Relaxed structures from a DFT study of SiBr4 adsorbed on Ru(0001), with a full layer of H in fcc hollows

They can include metastable forms and reference structures, such as a clean host or a free molecule. Learned potentials proposed many of the starting structures, and made any amorphous part.

A slab (Br4H16Ru64Si), relaxed in r2SCAN+rVV10 with the first 32 atoms held:
85
Lattice="10.788 0 0 -5.394 9.3427 0 0 0 28" pbc="T T F"
Ru 0 1.557 5
Ru 2.697 1.557 5
Ru 5.394 1.557 5
Ru 8.091 1.557 5
Ru -1.349 3.893 5
Ru 1.349 3.893 5
Ru 4.045 3.893 5
Ru 6.743 3.893 5
Ru -2.697 6.229 5
Ru 0 6.229 5
Ru 2.697 6.229 5
Ru 5.394 6.229 5
Ru -4.045 8.564 5
Ru -1.349 8.564 5
Ru 1.349 8.564 5
Ru 4.045 8.564 5
Ru 1.349 0.779 7.126
Ru 4.045 0.779 7.126
Ru 6.743 0.779 7.126
Ru 9.44 0.779 7.126
Ru 0 3.114 7.126
Ru 2.697 3.114 7.126
Ru 5.394 3.114 7.126
Ru 8.091 3.114 7.126
Ru -1.349 5.45 7.126
Ru 1.349 5.45 7.126
Ru 4.045 5.45 7.126
Ru 6.743 5.45 7.126
Ru -2.697 7.786 7.126
Ru 0 7.786 7.126
Ru 2.697 7.786 7.126
Ru 5.394 7.786 7.126
Ru 0.006 1.554 9.232
Ru 2.702 1.554 9.233
Ru 5.399 1.554 9.233
Ru 8.096 1.554 9.233
Ru -1.344 3.891 9.232
Ru 1.354 3.89 9.229
Ru 4.05 3.89 9.233
Ru 6.747 3.89 9.23
Ru -2.691 6.226 9.233
Ru 0.005 6.225 9.232
Ru 2.702 6.226 9.233
Ru 5.399 6.225 9.232
Ru -4.041 8.562 9.233
Ru -1.343 8.563 9.23
Ru 1.353 8.562 9.232
Ru 4.05 8.562 9.235
Ru 1.356 0.774 11.338
Ru 4.054 0.773 11.338
Ru 6.751 0.775 11.338
Ru 9.447 0.771 11.337
Ru 0.009 3.111 11.336
Ru 2.703 3.111 11.338
Ru 5.402 3.11 11.337
Ru 8.097 3.111 11.336
Ru -1.341 5.446 11.338
Ru 1.356 5.444 11.337
Ru 4.053 5.446 11.338
Ru 6.75 5.444 11.336
Ru -2.688 7.782 11.336
Ru 0.006 7.783 11.336
Ru 2.707 7.783 11.337
Ru 5.399 7.783 11.337
H 8.097 0.002 12.369
H -1.339 2.346 12.358
H 1.355 2.328 12.376
H 4.055 2.33 12.372
H 6.755 2.328 12.376
H -2.688 4.666 12.375
H 0.011 4.664 12.376
H 2.708 4.669 12.376
H 5.405 4.67 12.376
H -4.022 6.994 12.36
H -1.337 7.003 12.375
H 1.345 6.993 12.36
H 4.052 6.994 12.37
H -5.377 9.339 12.37
H -2.69 9.336 12.376
H 0.014 9.334 12.376
Br 9.716 1.31 15.294
Br 5.7 7.346 15.29
Br 2.146 7.806 15.292
Si 4.056 8.601 16.029
Br 4.057 8.598 18.221

A slab (Br4H16Ru64Si), relaxed in r2SCAN+rVV10 with the first 32 atoms held:
85
Lattice="10.788 0 0 -5.394 9.3427 0 0 0 28" pbc="T T F"
Ru 0 1.557 5
Ru 2.697 1.557 5
Ru 5.394 1.557 5
Ru 8.091 1.557 5
Ru -1.349 3.893 5
Ru 1.349 3.893 5
Ru 4.045 3.893 5
Ru 6.743 3.893 5
Ru -2.697 6.229 5
Ru 0 6.229 5
Ru 2.697 6.229 5
Ru 5.394 6.229 5
Ru -4.045 8.564 5
Ru -1.349 8.564 5
Ru 1.349 8.564 5
Ru 4.045 8.564 5
Ru 1.349 0.779 7.126
Ru 4.045 0.779 7.126
Ru 6.743 0.779 7.126
Ru 9.44 0.779 7.126
Ru 0 3.114 7.126
Ru 2.697 3.114 7.126
Ru 5.394 3.114 7.126
Ru 8.091 3.114 7.126
Ru -1.349 5.45 7.126
Ru 1.349 5.45 7.126
Ru 4.045 5.45 7.126
Ru 6.743 5.45 7.126
Ru -2.697 7.786 7.126
Ru 0 7.786 7.126
Ru 2.697 7.786 7.126
Ru 5.394 7.786 7.126
Ru 0.005 1.555 9.234
Ru 2.701 1.554 9.234
Ru 5.399 1.555 9.231
Ru 8.095 1.555 9.231
Ru -1.344 3.89 9.232
Ru 1.354 3.89 9.233
Ru 4.05 3.89 9.231
Ru 6.747 3.891 9.232
Ru -2.693 6.226 9.231
Ru 0.004 6.225 9.232
Ru 2.702 6.226 9.232
Ru 5.399 6.225 9.231
Ru -4.041 8.561 9.233
Ru -1.344 8.561 9.232
Ru 1.353 8.562 9.233
Ru 4.05 8.561 9.232
Ru 1.357 0.777 11.336
Ru 4.053 0.773 11.336
Ru 6.75 0.775 11.336
Ru 9.446 0.775 11.337
Ru 0.009 3.108 11.337
Ru 2.702 3.11 11.336
Ru 5.402 3.11 11.336
Ru 8.098 3.11 11.338
Ru -1.342 5.446 11.338
Ru 1.357 5.446 11.336
Ru 4.053 5.446 11.337
Ru 6.75 5.445 11.338
Ru -2.689 7.782 11.338
Ru 0.007 7.782 11.337
Ru 2.704 7.781 11.338
Ru 5.401 7.78 11.337
H 1.361 2.332 12.373
H 4.064 2.322 12.361
H 6.751 2.332 12.375
H 9.441 2.322 12.371
H -2.684 4.664 12.376
H 0.01 4.681 12.36
H 2.704 4.672 12.372
H 5.401 4.662 12.375
H -4.035 7.007 12.376
H -1.34 7 12.375
H 1.358 7.001 12.374
H 4.057 7 12.376
H -2.676 9.334 12.369
H 0.009 9.337 12.374
H 2.707 9.338 12.374
H 5.389 9.331 12.362
Br 1.174 0.22 15.287
Br 3.391 3.037 15.317
Br -0.156 3.547 15.293
Si 1.465 2.265 16.035
Br 1.445 2.251 18.227

A slab (Br4H16Ru64Si), relaxed in rev-vdW-DF2 with the first 32 atoms held:
85
Lattice="10.8452 0 0 -5.4226 9.3922 0 0 0 28.1484" pbc="T T F"
Ru 0 1.565 5.027
Ru 2.711 1.565 5.027
Ru 5.423 1.565 5.027
Ru 8.134 1.565 5.027
Ru -1.356 3.914 5.027
Ru 1.356 3.914 5.027
Ru 4.066 3.914 5.027
Ru 6.779 3.914 5.027
Ru -2.711 6.262 5.027
Ru 0 6.262 5.027
Ru 2.711 6.262 5.027
Ru 5.423 6.262 5.027
Ru -4.066 8.609 5.027
Ru -1.356 8.609 5.027
Ru 1.356 8.609 5.027
Ru 4.066 8.609 5.027
Ru 1.356 0.783 7.164
Ru 4.066 0.783 7.164
Ru 6.779 0.783 7.164
Ru 9.49 0.783 7.164
Ru 0 3.131 7.164
Ru 2.711 3.131 7.164
Ru 5.423 3.131 7.164
Ru 8.134 3.131 7.164
Ru -1.356 5.479 7.164
Ru 1.356 5.479 7.164
Ru 4.066 5.479 7.164
Ru 6.779 5.479 7.164
Ru -2.711 7.827 7.164
Ru 0 7.827 7.164
Ru 2.711 7.827 7.164
Ru 5.423 7.827 7.164
Ru 0.005 1.563 9.281
Ru 2.716 1.563 9.283
Ru 5.428 1.563 9.28
Ru 8.139 1.563 9.279
Ru -1.351 3.911 9.281
Ru 1.36 3.911 9.281
Ru 4.072 3.911 9.28
Ru 6.783 3.911 9.281
Ru -2.706 6.259 9.281
Ru 0.004 6.258 9.278
Ru 2.716 6.259 9.281
Ru 5.428 6.258 9.278
Ru -4.062 8.607 9.28
Ru -1.351 8.607 9.28
Ru 1.361 8.607 9.281
Ru 4.072 8.607 9.281
Ru 1.365 0.78 11.395
Ru 4.071 0.78 11.395
Ru 6.786 0.78 11.395
Ru 9.495 0.78 11.395
Ru 0.007 3.127 11.396
Ru 2.718 3.124 11.395
Ru 5.429 3.127 11.396
Ru 8.141 3.126 11.396
Ru -1.348 5.475 11.396
Ru 1.361 5.476 11.395
Ru 4.075 5.476 11.395
Ru 6.784 5.476 11.396
Ru -2.704 7.823 11.396
Ru 0.007 7.822 11.395
Ru 2.718 7.823 11.397
Ru 5.43 7.822 11.395
H -1.343 2.342 12.443
H 1.359 2.346 12.439
H 4.082 2.346 12.439
H 6.784 2.341 12.443
H -2.702 4.691 12.44
H 0.012 4.689 12.443
H 2.72 4.704 12.43
H 5.429 4.689 12.443
H -4.057 7.043 12.443
H -1.347 7.043 12.443
H 1.364 7.039 12.442
H 4.077 7.038 12.442
H -2.702 9.381 12.439
H 0.019 9.381 12.43
H 2.72 9.388 12.442
H 5.421 9.381 12.43
Br 0.929 0.506 15.404
Br 4.539 0.508 15.403
Br 2.732 3.633 15.402
Si 2.734 1.55 16.146
Br 2.734 1.551 18.355

A slab (Br4H16Ru64Si), relaxed in vdW-DF2 with the first 32 atoms held:
85
Lattice="11.1785 0 0 -5.5893 9.6809 0 0 0 29.0136" pbc="T T F"
Ru 0 1.613 5.181
Ru 2.795 1.613 5.181
Ru 5.589 1.613 5.181
Ru 8.384 1.613 5.181
Ru -1.398 4.034 5.181
Ru 1.398 4.034 5.181
Ru 4.191 4.034 5.181
Ru 6.987 4.034 5.181
Ru -2.795 6.455 5.181
Ru 0 6.455 5.181
Ru 2.795 6.455 5.181
Ru 5.589 6.455 5.181
Ru -4.191 8.874 5.181
Ru -1.398 8.874 5.181
Ru 1.398 8.874 5.181
Ru 4.191 8.874 5.181
Ru 1.398 0.807 7.384
Ru 4.191 0.807 7.384
Ru 6.987 0.807 7.384
Ru 9.782 0.807 7.384
Ru 0 3.227 7.384
Ru 2.795 3.227 7.384
Ru 5.589 3.227 7.384
Ru 8.384 3.227 7.384
Ru -1.398 5.647 7.384
Ru 1.398 5.647 7.384
Ru 4.191 5.647 7.384
Ru 6.987 5.647 7.384
Ru -2.795 8.068 7.384
Ru 0 8.068 7.384
Ru 2.795 8.068 7.384
Ru 5.589 8.068 7.384
Ru 0.005 1.611 9.566
Ru 2.8 1.61 9.567
Ru 5.595 1.611 9.566
Ru 8.39 1.611 9.565
Ru -1.392 4.031 9.566
Ru 1.402 4.031 9.566
Ru 4.198 4.031 9.566
Ru 6.992 4.031 9.566
Ru -2.789 6.451 9.566
Ru 0.005 6.45 9.564
Ru 2.8 6.451 9.566
Ru 5.596 6.45 9.564
Ru -4.186 8.871 9.566
Ru -1.392 8.871 9.566
Ru 1.403 8.871 9.566
Ru 4.197 8.871 9.566
Ru 1.406 0.804 11.744
Ru 4.196 0.804 11.744
Ru 6.994 0.804 11.747
Ru 9.787 0.804 11.747
Ru 0.007 3.223 11.747
Ru 2.801 3.221 11.744
Ru 5.596 3.223 11.747
Ru 8.391 3.222 11.748
Ru -1.39 5.644 11.748
Ru 1.402 5.644 11.747
Ru 4.2 5.644 11.746
Ru 6.992 5.644 11.748
Ru -2.788 8.064 11.747
Ru 0.006 8.063 11.746
Ru 2.801 8.064 11.748
Ru 5.596 8.062 11.746
H -1.388 2.416 12.772
H 1.4 2.419 12.765
H 4.202 2.419 12.765
H 6.99 2.415 12.772
H -2.788 4.837 12.768
H 0.009 4.835 12.772
H 2.801 4.847 12.76
H 5.593 4.835 12.772
H -4.185 7.261 12.772
H -1.391 7.26 12.772
H 1.403 7.257 12.771
H 4.199 7.257 12.771
H -2.789 9.673 12.765
H 0.014 9.673 12.76
H 2.801 9.678 12.771
H 5.587 9.672 12.76
Br 0.966 0.552 15.891
Br 4.639 0.553 15.891
Br 2.801 3.733 15.892
Si 2.802 1.612 16.646
Br 2.802 1.612 18.892
